Relaxed structures: CaIn2Bi2

Films of CaIn2Bi2 were cut with (0001) or (10-10) faces. Each has the bulk's composition, and bare surfaces. Indices refer to the conventional cell of the ordered crystal (P63/mmc). The in-plane lattice was held at the bulk's, and all atoms relaxed.

CaIn2Bi2 (P63/mmc), relaxed in r2SCAN+D3(BJ):
{"group": "P6_3/mmc", "cell": {"a": 4.576, "c": 18.561}, "sites": [["Bi", "4f", "1/3", "2/3", 0.6044], ["Ca", "2a", 0, 0, 0], ["In", "4f", "1/3", "2/3", 0.1748]]}

The (0001) surface of CaIn2Bi2 (P63/mmc), 9.2 Å film, relaxed in r2SCAN:
5
Lattice="4.6056 0 0 -2.3028 3.9886 0 0 0 19.4039" pbc="T T F"
In 0 2.659 6.455
Bi 2.303 1.33 7.814
Ca 0 0 9.702
Bi 0 2.659 11.589
In 2.303 1.33 12.948

The (0001) surface of CaIn2Bi2 (P63/mmc), 9.2 Å film, relaxed in PBEsol:
5
Lattice="4.5901 0 0 -2.295 3.9751 0 0 0 19.4039" pbc="T T F"
In 0 2.65 6.529
Bi 2.295 1.325 7.878
Ca 0 0 9.702
Bi 0 2.65 11.526
In 2.295 1.325 12.875

The (0001) surface of CaIn2Bi2 (P63/mmc), 9.2 Å film, relaxed in r2SCAN+D3(BJ):
5
Lattice="4.5767 0 0 -2.2883 3.9635 0 0 0 19.4039" pbc="T T F"
In 0 2.642 6.457
Bi 2.288 1.321 7.824
Ca 0 0 9.702
Bi 0 2.642 11.58
In 2.288 1.321 12.947

The (10-10) surface of CaIn2Bi2 (P63/mmc), 8.0 Å film, relaxed in r2SCAN:
20
Lattice="4.6056 0 0 0 18.7051 0 0 0 19.6251" pbc="T T F"
In 0 10.186 5.561
In 0 17.872 5.561
Bi 0 12.553 7.725
Bi 0 15.505 7.725
Bi 0 1.382 7.839
Bi 0 7.97 7.839
Ca 2.303 10.326 8.564
Ca 2.303 17.732 8.564
In 2.303 3.171 8.836
In 2.303 6.182 8.836
In 0 12.523 10.789
In 0 15.534 10.789
Ca 0 0.973 11.061
Ca 0 8.379 11.061
Bi 2.303 10.735 11.786
Bi 2.303 17.323 11.786
Bi 2.303 3.2 11.9
Bi 2.303 6.153 11.9
In 2.303 0.833 14.064
In 2.303 8.519 14.064

The (10-10) surface of CaIn2Bi2 (P63/mmc), 8.0 Å film, relaxed in PBEsol:
20
Lattice="4.5901 0 0 0 18.425 0 0 0 19.6251" pbc="T T F"
In 0 10 5.595
In 0 17.638 5.595
Bi 0 12.347 7.694
Bi 0 15.291 7.694
Bi 0 1.388 7.849
Bi 0 7.824 7.849
Ca 2.295 10.146 8.568
Ca 2.295 17.491 8.568
In 2.295 3.121 8.892
In 2.295 6.091 8.892
In 0 12.334 10.733
In 0 15.304 10.733
Ca 0 0.934 11.057
Ca 0 8.279 11.057
Bi 2.295 10.601 11.777
Bi 2.295 17.037 11.777
Bi 2.295 3.134 11.931
Bi 2.295 6.078 11.931
In 2.295 0.787 14.03
In 2.295 8.425 14.03

The (10-10) surface of CaIn2Bi2 (P63/mmc), 8.0 Å film, relaxed in r2SCAN+D3(BJ):
20
Lattice="4.5767 0 0 0 18.5606 0 0 0 19.6251" pbc="T T F"
In 0 10.1 5.496
In 0 17.741 5.496
Bi 0 12.447 7.711
Bi 0 15.394 7.711
Bi 0 1.378 7.827
Bi 0 7.902 7.827
Ca 2.288 10.251 8.588
Ca 2.288 17.59 8.588
In 2.288 3.147 8.85
In 2.288 6.133 8.85
In 0 12.427 10.775
In 0 15.414 10.775
Ca 0 0.971 11.037
Ca 0 8.309 11.037
Bi 2.288 10.658 11.799
Bi 2.288 17.183 11.799
Bi 2.288 3.167 11.914
Bi 2.288 6.114 11.914
In 2.288 0.819 14.129
In 2.288 8.461 14.129
